Relaxed point defects in Re3B (Cmcm)

Each is one defect in a periodic cell, named by the atoms that it adds and removes. Nearby atoms may have rearranged, and its site needn't be the most stable one. Unless it was free, the lattice is the bulk crystal's, which may come from another functional.

One interstitial H atom (B4HRe12), relaxed in r2SCAN with the lattice free:
17
Lattice="-1.4176 -4.7683 0.2038 -2.8336 0.3142 -7.3976 0.0018 0.6287 -14.7958" pbc="T T T"
B -2.83 -1.571 -20.032
Re -2.832 -0.419 -18.047
Re -2.835 -3.37 -16.402
Re -2.854 -0.728 -15.343
H -1.416 0.611 -14.805
Re -1.396 -2.819 -14.062
Re -1.415 -0.177 -13.003
B -2.837 -1.88 -12.651
Re -1.418 -3.128 -11.359
Re -2.835 -0.733 -10.649
B -1.421 -1.976 -9.374
Re -2.833 -3.7 -8.977
Re -2.816 -1.041 -7.95
Re -1.436 -3.134 -6.66
Re -1.419 -0.476 -5.632
Re -1.417 -3.442 -3.961
B -1.415 -2.296 -1.959
